Relaxed structures: Fm-3m CaTe(100) on I-42d AgInSe2(101)

4 cells of CaTe(100) on 2 of AgInSe2(101), with [001] along [010]; the film is strained by +4.4% and −3.6% in the plane and +0.1% along its normal. The learned potential PET-MAD placed the film on the substrate, for up to three pairs of terminations. DFT then relaxed up to 6 Å on each side of the interface, with the rest of the substrate held and the rest of the film rigid, and the same atoms of each slab alone.

The interface (20 Ag, 24 Ca, 20 In, 40 Se and 24 Te atoms), relaxed in r2SCAN+rVV10:
128
Lattice="6.1283 0 0 0 13.278 0 0 0 57.6" pbc="T T F"
Se 4.744 5.175 6.667
Se 1.68 11.814 6.667
Se 1.494 2.68 7.579
Se 4.558 9.319 7.579
In 2.665 0.447 7.955
In 5.729 7.086 7.955
In 3.045 4.545 8.478
In 6.109 11.184 8.478
Se 4.777 0.036 9.328
Se 1.713 6.675 9.328
Ag 0.228 2.178 9.811
Ag 3.292 8.817 9.811
Se 4.532 3.963 10.562
Se 1.468 10.602 10.562
Ag 6.113 5.971 11.206
Ag 3.049 12.61 11.206
Se 1.532 1.38 11.963
Se 4.596 8.019 11.963
In 3.064 3.378 12.614
In 0 10.017 12.614
Se 1.565 5.392 13.293
Se 4.629 12.031 13.293
In 0 0.766 13.973
In 3.064 7.405 13.973
Se 4.596 2.764 14.623
Se 1.532 9.403 14.623
Ag 0 4.793 15.332
Ag 3.064 11.432 15.332
Se 1.5 0.167 16.011
Se 4.564 6.806 16.011
Ag 3.064 2.18 16.691
Ag 0 8.819 16.691
Se 1.532 4.209 17.399
Se 4.596 10.848 17.399
In 3.064 6.207 18.05
In 0 12.846 18.05
Se 4.629 1.581 18.73
Se 1.565 8.22 18.73
In 0 3.595 19.409
In 3.064 10.234 19.409
Se 4.596 5.593 20.06
Se 1.532 12.232 20.06
Ag 3.064 0.982 20.768
Ag 0 7.621 20.768
Se 1.5 2.995 21.448
Se 4.564 9.634 21.448
Ag 3.064 5.009 22.127
Ag 0 11.648 22.127
Se 4.596 0.398 22.836
Se 1.532 7.037 22.836
In 0 2.396 23.487
In 3.064 9.035 23.487
Se 4.629 4.41 24.166
Se 1.565 11.049 24.166
In 0 6.423 24.846
In 3.064 13.062 24.846
Se 1.532 1.782 25.496
Se 4.596 8.421 25.496
Ag 3.064 3.811 26.205
Ag 0 10.45 26.205
Se 1.5 5.824 26.884
Se 4.564 12.463 26.884
Ag 0 1.198 27.564
Ag 3.064 7.837 27.564
Se 4.651 3.29 28.22
Se 1.519 9.838 28.249
In 6.076 5.354 28.919
In 3.131 11.736 28.931
Se 1.656 0.57 29.444
Se 4.577 7.263 29.815
In 2.977 2.717 30.098
In 0.135 9.206 30.398
Se 4.872 11.399 30.844
Se 1.497 4.701 30.923
Ag 5.861 0.628 31.082
Ag 3.278 6.487 32.076
Se 1.928 8.797 32.141
Se 3.956 1.825 32.256
Ag 6.112 3.282 32.399
Ag 3.013 11.111 32.641
Te 2.895 5.753 34.788
Ca 3.004 2.501 34.954
Ca 5.936 5.916 35.041
Ca 2.561 9.041 35.008
Ca 5.771 12.383 35.041
Te 2.702 12.469 34.971
Te 6.094 2.565 35.13
Te 5.627 9.167 35.065
Ca 2.844 5.81 38.149
Te 2.881 2.497 38.164
Ca 5.942 2.528 38.223
Te 5.906 5.836 38.159
Te 2.726 9.109 38.194
Ca 5.792 9.161 38.175
Ca 2.78 12.42 38.179
Te 5.845 12.488 38.167
Ca 2.807 2.502 41.346
Te 5.871 2.502 41.346
Te 2.807 5.821 41.346
Ca 5.871 5.821 41.346
Ca 2.807 9.141 41.346
Te 5.871 9.141 41.346
Te 2.807 12.46 41.346
Ca 5.871 12.46 41.346
Te 2.807 2.502 44.53
Ca 5.871 2.502 44.53
Ca 2.807 5.821 44.53
Te 5.871 5.821 44.53
Te 2.807 9.141 44.53
Ca 5.871 9.141 44.53
Ca 2.807 12.46 44.53
Te 5.871 12.46 44.53
Ca 2.81 2.508 47.736
Te 5.874 2.503 47.679
Te 2.81 5.823 47.679
Ca 5.874 5.828 47.736
Ca 2.81 9.147 47.736
Te 5.874 9.142 47.679
Te 2.81 12.462 47.679
Ca 5.874 12.466 47.736
Ca 5.876 2.503 50.767
Ca 2.812 5.822 50.767
Ca 5.876 9.142 50.767
Ca 2.812 12.461 50.767
Te 2.812 2.503 50.94
Te 5.876 5.822 50.94
Te 2.812 9.142 50.94
Te 5.876 12.461 50.94

The strained slab of Fm-3m CaTe(100) alone (24 Ca and 24 Te atoms), relaxed in r2SCAN+rVV10:
48
Lattice="6.1283 0 0 0 13.278 0 0 0 30.24" pbc="T T F"
Te 5.864 2.511 7.119
Te 2.801 5.83 7.119
Te 5.865 9.15 7.119
Te 2.8 12.469 7.119
Ca 2.8 2.514 7.294
Ca 5.865 5.83 7.294
Ca 2.8 9.152 7.294
Ca 5.864 12.468 7.295
Ca 5.862 2.513 10.319
Ca 2.798 5.832 10.319
Ca 5.862 9.151 10.32
Ca 2.798 12.471 10.32
Te 2.798 2.511 10.379
Te 5.862 5.831 10.379
Te 2.797 9.15 10.379
Te 5.862 12.47 10.38
Ca 2.796 2.51 13.527
Te 5.861 2.51 13.527
Te 2.796 5.829 13.527
Ca 5.861 5.829 13.527
Ca 2.796 9.149 13.527
Te 5.861 9.149 13.527
Te 2.796 12.468 13.527
Ca 5.861 12.468 13.527
Te 2.796 2.51 16.712
Ca 5.861 2.51 16.712
Ca 2.796 5.829 16.712
Te 5.861 5.829 16.712
Te 2.796 9.149 16.712
Ca 5.861 9.149 16.712
Ca 2.796 12.468 16.712
Te 5.861 12.468 16.712
Ca 2.8 2.516 19.917
Te 5.864 2.511 19.86
Te 2.8 5.831 19.86
Ca 5.864 5.836 19.917
Ca 2.8 9.155 19.917
Te 5.864 9.15 19.86
Te 2.8 12.47 19.86
Ca 5.864 12.475 19.917
Ca 5.866 2.511 22.949
Ca 2.802 5.83 22.949
Ca 5.866 9.15 22.949
Ca 2.802 12.469 22.949
Te 2.802 2.511 23.121
Te 5.866 5.83 23.121
Te 2.802 9.15 23.121
Te 5.866 12.469 23.121

The interface (20 Ag, 24 Ca, 20 In, 40 Se and 24 Te atoms), relaxed in r2SCAN+rVV10:
128
Lattice="6.1283 0 0 0 13.278 0 0 0 57.6" pbc="T T F"
Se 4.161 1.218 6.609
Se 1.097 7.857 6.609
Ag 2.943 6.378 7.314
Ag 6.007 13.017 7.314
Ag 5.814 2.544 8.036
Ag 2.75 9.183 8.036
Se 4.758 5.061 8.38
Se 1.694 11.7 8.38
In 3.163 0.571 8.878
In 0.099 7.21 8.878
Se 1.633 2.544 9.704
Se 4.698 9.183 9.704
In 3.084 4.623 10.341
In 0.02 11.262 10.341
Se 1.527 6.586 10.983
Se 4.592 13.225 10.983
Ag 0 1.964 11.694
Ag 3.064 8.603 11.694
Se 4.564 3.978 12.374
Se 1.5 10.617 12.374
Ag 0 5.991 13.053
Ag 3.064 12.63 13.053
Se 1.532 1.38 13.762
Se 4.596 8.019 13.762
In 3.064 3.378 14.412
In 0 10.017 14.412
Se 1.565 5.392 15.092
Se 4.629 12.031 15.092
In 0 0.766 15.771
In 3.064 7.405 15.771
Se 4.596 2.764 16.422
Se 1.532 9.403 16.422
Ag 0 4.793 17.131
Ag 3.064 11.432 17.131
Se 1.5 0.167 17.81
Se 4.564 6.806 17.81
Ag 3.064 2.18 18.49
Ag 0 8.819 18.49
Se 1.532 4.209 19.198
Se 4.596 10.848 19.198
In 3.064 6.207 19.849
In 0 12.846 19.849
Se 4.629 1.581 20.528
Se 1.565 8.22 20.528
In 0 3.595 21.208
In 3.064 10.234 21.208
Se 4.596 5.593 21.859
Se 1.532 12.232 21.859
Ag 3.064 0.982 22.567
Ag 0 7.621 22.567
Se 1.5 2.995 23.247
Se 4.564 9.634 23.247
Ag 3.064 5.009 23.926
Ag 0 11.648 23.926
Se 4.596 0.398 24.635
Se 1.532 7.037 24.635
In 0 2.396 25.285
In 3.064 9.035 25.285
Se 4.629 4.41 25.965
Se 1.565 11.049 25.965
In 0 6.423 26.644
In 3.064 13.062 26.644
Se 1.532 1.782 27.295
Se 4.596 8.421 27.295
Ag 3.071 3.835 28.085
Ag 0.194 10.291 28.098
Se 4.467 12.217 28.617
Se 1.569 5.937 28.66
Ag 0.009 0.776 29.2
Ag 3.375 7.751 29.602
Se 4.982 3.165 29.806
Se 1.571 9.698 30.243
In 2.863 11.925 30.639
In 0.105 5.318 30.747
In 2.758 2.716 30.957
Se 1.385 0.618 31.402
Se 4.735 7.136 31.814
In 5.955 9.427 32.166
Se 2.115 4.743 32.302
Se 4.433 11.471 32.594
Ca 5.705 0.108 34.969
Te 5.603 3.308 34.974
Te 2.633 0.149 35.115
Ca 2.545 3.48 35.102
Ca 5.73 6.493 35.065
Te 2.69 6.821 35.117
Te 0.015 9.747 35.05
Ca 3.039 10.178 35.071
Ca 2.693 0.074 38.227
Ca 5.715 3.32 38.183
Te 2.652 3.383 38.249
Ca 2.705 6.692 38.227
Te 5.767 6.663 38.235
Te 2.793 10.025 38.213
Te 5.757 13.255 38.186
Ca 5.854 9.954 38.291
Te 2.711 0.033 41.398
Ca 5.775 0.033 41.398
Ca 2.711 3.353 41.398
Te 5.775 3.353 41.398
Te 2.711 6.672 41.398
Ca 5.775 6.672 41.398
Ca 2.711 9.992 41.398
Te 5.775 9.992 41.398
Ca 2.711 0.033 44.583
Te 5.775 0.033 44.583
Te 2.711 3.353 44.583
Ca 5.775 3.353 44.583
Ca 2.711 6.672 44.583
Te 5.775 6.672 44.583
Te 2.711 9.992 44.583
Ca 5.775 9.992 44.583
Te 2.714 0.035 47.731
Te 5.778 3.354 47.731
Te 2.714 6.674 47.731
Te 5.778 9.993 47.731
Ca 5.778 0.04 47.788
Ca 2.714 3.359 47.788
Ca 5.778 6.678 47.788
Ca 2.714 9.998 47.788
Ca 2.716 0.034 50.819
Ca 5.78 3.354 50.819
Ca 2.716 6.673 50.819
Ca 5.78 9.993 50.819
Te 5.78 0.034 50.992
Te 2.716 3.354 50.992
Te 5.78 6.673 50.992
Te 2.716 9.993 50.992
